Relaxed structures from a DFT study of Al(acac) adsorbed on Mo(321)

They can include metastable forms and reference structures, such as a clean host or a free molecule. Learned potentials proposed many of the starting structures, and made any amorphous part.

A slab (AlC5H7Mo66O2), relaxed in rev-vdW-DF2 with the first 30 atoms held:
81
Lattice="9.9571 0 0 -1.9914 11.1768 0 0 0 25" pbc="T T F"
Mo 0 0 6
Mo 7.966 1.863 6
Mo 5.974 3.726 6
Mo 3.983 5.588 6
Mo 1.991 7.451 6
Mo 0 9.314 6
Mo 2.987 0.532 6.841
Mo 0.996 2.395 6.841
Mo 8.961 4.258 6.841
Mo 6.97 6.121 6.841
Mo 4.978 7.983 6.841
Mo 2.987 9.846 6.841
Mo 5.974 1.065 7.683
Mo 3.983 2.927 7.683
Mo 1.991 4.79 7.683
Mo 0 6.653 7.683
Mo 7.966 8.516 7.683
Mo 5.974 10.379 7.683
Mo 8.961 1.597 8.525
Mo 6.97 3.46 8.525
Mo 4.978 5.322 8.525
Mo 2.987 7.185 8.525
Mo 0.996 9.048 8.525
Mo -0.996 10.911 8.525
Mo 3.983 0.266 9.366
Mo 1.991 2.129 9.366
Mo 0 3.992 9.366
Mo 7.966 5.854 9.366
Mo 5.974 7.717 9.366
Mo 3.983 9.58 9.366
Mo 6.991 0.799 10.215
Mo 4.998 2.657 10.216
Mo 3.005 4.525 10.225
Mo 1.014 6.375 10.219
Mo -0.981 8.237 10.204
Mo 6.996 10.111 10.216
Mo 0.044 1.312 11.068
Mo 8.009 3.171 11.067
Mo 6.013 5.034 11.071
Mo 4.021 6.893 11.067
Mo 2.026 8.753 11.054
Mo 0.045 10.615 11.07
Mo 3.023 1.841 11.908
Mo 1.028 3.719 11.923
Mo -0.977 5.571 11.89
Mo 6.984 7.444 11.866
Mo 5.033 9.313 11.879
Mo 3.024 11.153 11.913
Mo -0.031 7.956 12.749
Mo 7.991 0.525 12.773
Mo 6 2.379 12.769
Mo 4.008 4.236 12.776
Mo 2.02 6.101 12.818
Mo 7.98 9.834 12.755
Mo 0.975 1.075 13.478
Mo 8.927 2.959 13.479
Mo 6.968 4.81 13.472
Mo 4.986 6.673 13.477
Mo 2.986 8.519 13.491
Mo 0.961 10.389 13.513
Mo 3.974 1.574 14.227
Mo 1.981 3.411 14.231
Mo 5.939 9.047 14.198
Mo 3.946 10.877 14.23
Mo 8.005 7.173 14.314
Mo 0.001 5.319 14.352
Al 1.134 7.873 15.233
O 0.555 6.34 16.163
C -0.862 6.283 16.315
H -1.67 10.796 16.348
O 0.31 9.032 16.403
C 8.4 7.555 16.58
C -0.953 8.818 16.681
H 9.094 4.162 16.797
H 7.398 7.46 17.01
C -1.72 10.018 17.131
H 7.578 5.009 17.173
C 8.673 5.109 17.173
H 7.185 9.79 17.348
H -1.242 10.435 18.032
H -0.932 5.252 18.211

A slab (AlC5H7Mo66O2), relaxed in rev-vdW-DF2 with the first 30 atoms held:
81
Lattice="9.9571 0 0 -1.9914 11.1768 0 0 0 25" pbc="T T F"
Mo 0 0 6
Mo 7.966 1.863 6
Mo 5.974 3.726 6
Mo 3.983 5.588 6
Mo 1.991 7.451 6
Mo 0 9.314 6
Mo 2.987 0.532 6.841
Mo 0.996 2.395 6.841
Mo 8.961 4.258 6.841
Mo 6.97 6.121 6.841
Mo 4.978 7.983 6.841
Mo 2.987 9.846 6.841
Mo 5.974 1.065 7.683
Mo 3.983 2.927 7.683
Mo 1.991 4.79 7.683
Mo 0 6.653 7.683
Mo 7.966 8.516 7.683
Mo 5.974 10.379 7.683
Mo 8.961 1.597 8.525
Mo 6.97 3.46 8.525
Mo 4.978 5.322 8.525
Mo 2.987 7.185 8.525
Mo 0.996 9.048 8.525
Mo -0.996 10.911 8.525
Mo 3.983 0.266 9.366
Mo 1.991 2.129 9.366
Mo 0 3.992 9.366
Mo 7.966 5.854 9.366
Mo 5.974 7.717 9.366
Mo 3.983 9.58 9.366
Mo 6.989 0.794 10.214
Mo 4.999 2.658 10.221
Mo 3.004 4.512 10.216
Mo 1.016 6.381 10.205
Mo -0.978 8.247 10.214
Mo 6.995 10.107 10.22
Mo 2.015 8.759 11.045
Mo 0.043 1.307 11.062
Mo 8.003 3.17 11.066
Mo 6.009 5.03 11.069
Mo 4.03 6.894 11.074
Mo 0.046 10.623 11.071
Mo 3.022 1.846 11.919
Mo 1.005 3.707 11.881
Mo -0.981 5.58 11.864
Mo 7.004 7.439 11.905
Mo 5.023 9.302 11.898
Mo 3.027 11.161 11.909
Mo 1.974 6.075 12.737
Mo 8 0.522 12.764
Mo 6.008 2.376 12.774
Mo 3.985 4.226 12.793
Mo 0.005 7.967 12.759
Mo 7.99 9.836 12.776
Mo 0.985 1.108 13.488
Mo 8.956 2.949 13.457
Mo 6.98 4.818 13.474
Mo 4.944 6.643 13.502
Mo 2.967 8.556 13.503
Mo 0.972 10.392 13.509
Mo 3.99 1.536 14.231
Mo 7.95 7.162 14.208
Mo 5.923 9.033 14.213
Mo 3.973 10.891 14.245
Mo 0.087 5.329 14.332
Mo 1.963 3.402 14.357
Al 2.467 6.74 15.336
O 0.983 5.969 16.178
H 5.604 4.004 16.265
C 1.035 4.539 16.313
O 3.724 5.863 16.317
C 2.347 3.931 16.591
C 3.583 4.589 16.617
H 8.882 4.406 16.814
H 2.315 2.944 17.065
C 4.835 3.897 17.05
H -0.138 2.935 17.155
C -0.104 4.033 17.176
H 4.674 2.829 17.253
H 5.224 4.386 17.959
H 0.029 4.372 18.22

A slab (AlC5H7Mo66O2), relaxed in rev-vdW-DF2 with the first 30 atoms held:
81
Lattice="9.9571 0 0 -1.9914 11.1768 0 0 0 25" pbc="T T F"
Mo 0 0 6
Mo 7.966 1.863 6
Mo 5.974 3.726 6
Mo 3.983 5.588 6
Mo 1.991 7.451 6
Mo 0 9.314 6
Mo 2.987 0.532 6.841
Mo 0.996 2.395 6.841
Mo 8.961 4.258 6.841
Mo 6.97 6.121 6.841
Mo 4.978 7.983 6.841
Mo 2.987 9.846 6.841
Mo 5.974 1.065 7.683
Mo 3.983 2.927 7.683
Mo 1.991 4.79 7.683
Mo 0 6.653 7.683
Mo 7.966 8.516 7.683
Mo 5.974 10.379 7.683
Mo 8.961 1.597 8.525
Mo 6.97 3.46 8.525
Mo 4.978 5.322 8.525
Mo 2.987 7.185 8.525
Mo 0.996 9.048 8.525
Mo -0.996 10.911 8.525
Mo 3.983 0.266 9.366
Mo 1.991 2.129 9.366
Mo 0 3.992 9.366
Mo 7.966 5.854 9.366
Mo 5.974 7.717 9.366
Mo 3.983 9.58 9.366
Mo 6.993 0.793 10.202
Mo 4.996 2.656 10.2
Mo 3.002 4.521 10.223
Mo 1.013 6.38 10.228
Mo -0.975 8.24 10.219
Mo 6.993 10.107 10.213
Mo 6.007 5.036 11.044
Mo 0.044 1.314 11.062
Mo 8.015 3.183 11.054
Mo 4.018 6.895 11.077
Mo 2.026 8.756 11.08
Mo 0.047 10.612 11.063
Mo 3.02 1.853 11.887
Mo 1.042 3.722 11.916
Mo -0.977 5.567 11.904
Mo 6.994 7.434 11.902
Mo 5.004 9.307 11.893
Mo 3.024 11.153 11.903
Mo 7.999 0.503 12.744
Mo 6.004 2.392 12.71
Mo 3.98 4.24 12.765
Mo 1.991 6.096 12.811
Mo 0.005 7.935 12.798
Mo 8.004 9.816 12.768
Mo 1.051 1.038 13.448
Mo 8.997 2.871 13.53
Mo 6.921 4.826 13.509
Mo 4.926 6.701 13.451
Mo 2.933 8.545 13.492
Mo 0.981 10.388 13.495
Mo 5.923 9.08 14.207
Mo 4.108 1.594 14.278
Mo 2.03 3.387 14.254
Mo -0.064 5.237 14.306
Mo 7.899 7.176 14.286
Mo 3.982 10.935 14.261
Al 6.752 2.575 15.258
O 8.592 2.49 15.641
O 6.704 4.426 15.668
C 7.748 5.321 15.97
H 6.889 7.44 16.041
H 1.358 2.254 16.136
C -0.469 3.48 16.052
C 9.032 4.788 16.374
C 7.277 6.555 16.69
C 0.72 2.921 16.78
H -0.337 5.364 17.095
H 1.341 3.718 17.212
H 6.364 6.333 17.264
H 8.053 6.966 17.349
H 0.391 2.248 17.591

A slab (AlC5H7Mo66O2), relaxed in rev-vdW-DF2 with the first 30 atoms held:
81
Lattice="9.9571 0 0 -1.9914 11.1768 0 0 0 25" pbc="T T F"
Mo 0 0 6
Mo 7.966 1.863 6
Mo 5.974 3.726 6
Mo 3.983 5.588 6
Mo 1.991 7.451 6
Mo 0 9.314 6
Mo 2.987 0.532 6.841
Mo 0.996 2.395 6.841
Mo 8.961 4.258 6.841
Mo 6.97 6.121 6.841
Mo 4.978 7.983 6.841
Mo 2.987 9.846 6.841
Mo 5.974 1.065 7.683
Mo 3.983 2.927 7.683
Mo 1.991 4.79 7.683
Mo 0 6.653 7.683
Mo 7.966 8.516 7.683
Mo 5.974 10.379 7.683
Mo 8.961 1.597 8.525
Mo 6.97 3.46 8.525
Mo 4.978 5.322 8.525
Mo 2.987 7.185 8.525
Mo 0.996 9.048 8.525
Mo -0.996 10.911 8.525
Mo 3.983 0.266 9.366
Mo 1.991 2.129 9.366
Mo 0 3.992 9.366
Mo 7.966 5.854 9.366
Mo 5.974 7.717 9.366
Mo 3.983 9.58 9.366
Mo 6.99 0.802 10.218
Mo 4.992 2.655 10.226
Mo 3.001 4.508 10.225
Mo 1.01 6.378 10.203
Mo -0.972 8.25 10.215
Mo 6.992 10.117 10.212
Mo 4.016 6.891 11.049
Mo 0.039 1.312 11.069
Mo 8.003 3.176 11.069
Mo 6.01 5.026 11.065
Mo 2.03 8.752 11.068
Mo 0.046 10.63 11.065
Mo 3.013 1.862 11.944
Mo 1.002 3.729 11.9
Mo -0.992 5.59 11.877
Mo 7.01 7.456 11.87
Mo 5.015 9.301 11.909
Mo 3.026 11.147 11.898
Mo 1.956 6.079 12.746
Mo 0.004 7.965 12.748
Mo 7.987 0.527 12.771
Mo 5.977 2.362 12.795
Mo 3.993 4.239 12.805
Mo 7.99 9.835 12.762
Mo 0.969 1.086 13.463
Mo 8.948 2.995 13.471
Mo 6.963 4.81 13.477
Mo 4.982 6.666 13.475
Mo 2.96 8.502 13.527
Mo 0.993 10.396 13.471
Mo 7.906 7.196 14.175
Mo 5.935 9.023 14.233
Mo 3.971 10.868 14.23
Mo 4.011 1.524 14.295
Mo 1.846 3.387 14.447
Mo 0.077 5.314 14.355
Al 3.136 5.903 15.116
O 3.301 2.649 15.956
H -0.279 6.317 16.096
H 2.448 0.133 16.394
C 1.27 4.672 16.427
C 2.13 2.263 16.531
C 1.149 3.243 16.711
O 2.477 5.335 16.663
C 0.071 5.497 16.843
H 0.167 2.886 17.03
C 2.002 0.875 17.076
H -0.816 4.902 17.096
H 0.95 0.609 17.246
H 0.363 6.136 17.691
H 2.539 0.816 18.038

A slab (AlC5H7Mo66O2), relaxed in rev-vdW-DF2 with the first 30 atoms held:
81
Lattice="9.9571 0 0 -1.9914 11.1768 0 0 0 25" pbc="T T F"
Mo 0 0 6
Mo 7.966 1.863 6
Mo 5.974 3.726 6
Mo 3.983 5.588 6
Mo 1.991 7.451 6
Mo 0 9.314 6
Mo 2.987 0.532 6.841
Mo 0.996 2.395 6.841
Mo 8.961 4.258 6.841
Mo 6.97 6.121 6.841
Mo 4.978 7.983 6.841
Mo 2.987 9.846 6.841
Mo 5.974 1.065 7.683
Mo 3.983 2.927 7.683
Mo 1.991 4.79 7.683
Mo 0 6.653 7.683
Mo 7.966 8.516 7.683
Mo 5.974 10.379 7.683
Mo 8.961 1.597 8.525
Mo 6.97 3.46 8.525
Mo 4.978 5.322 8.525
Mo 2.987 7.185 8.525
Mo 0.996 9.048 8.525
Mo -0.996 10.911 8.525
Mo 3.983 0.266 9.366
Mo 1.991 2.129 9.366
Mo 0 3.992 9.366
Mo 7.966 5.854 9.366
Mo 5.974 7.717 9.366
Mo 3.983 9.58 9.366
Mo 6.992 0.793 10.221
Mo 4.996 2.655 10.221
Mo 3.009 4.504 10.204
Mo 1.015 6.378 10.194
Mo -0.972 8.245 10.216
Mo 6.994 10.109 10.22
Mo 0.042 1.309 11.072
Mo 7.999 3.169 11.082
Mo 6.015 5.031 11.076
Mo 4.029 6.887 11.057
Mo 2.031 8.765 11.054
Mo 0.047 10.623 11.067
Mo 3.008 1.857 11.931
Mo 0.99 3.719 11.881
Mo -0.98 5.577 11.866
Mo 7.013 7.441 11.893
Mo 5.017 9.288 11.914
Mo 3.024 11.154 11.909
Mo 2.001 6.099 12.665
Mo 0.016 7.954 12.738
Mo 7.987 0.524 12.777
Mo 5.992 2.372 12.782
Mo 4.023 4.247 12.769
Mo 7.995 9.841 12.773
Mo 0.963 1.068 13.48
Mo 8.954 2.947 13.478
Mo 6.978 4.819 13.491
Mo 4.949 6.648 13.53
Mo 2.97 8.517 13.507
Mo 0.979 10.372 13.484
Mo 3.973 1.532 14.234
Mo 7.936 7.173 14.207
Mo 5.938 9.019 14.223
Mo 3.968 10.891 14.234
Mo 1.957 3.428 14.356
Mo 0.061 5.377 14.369
Al 2.794 6.007 15.206
O 1.152 6.388 16.04
O 2.991 4.381 16.093
C 1.963 3.564 16.556
C 0.252 5.475 16.57
C 0.653 4.114 16.685
H 3.289 1.895 16.914
H -1.228 6.99 16.971
H -0.105 3.429 17.074
H 1.607 1.635 17.445
C 2.408 2.383 17.37
C -0.839 6.06 17.421
H 8.287 5.35 17.534
H 2.699 2.699 18.389
H -0.455 6.316 18.425
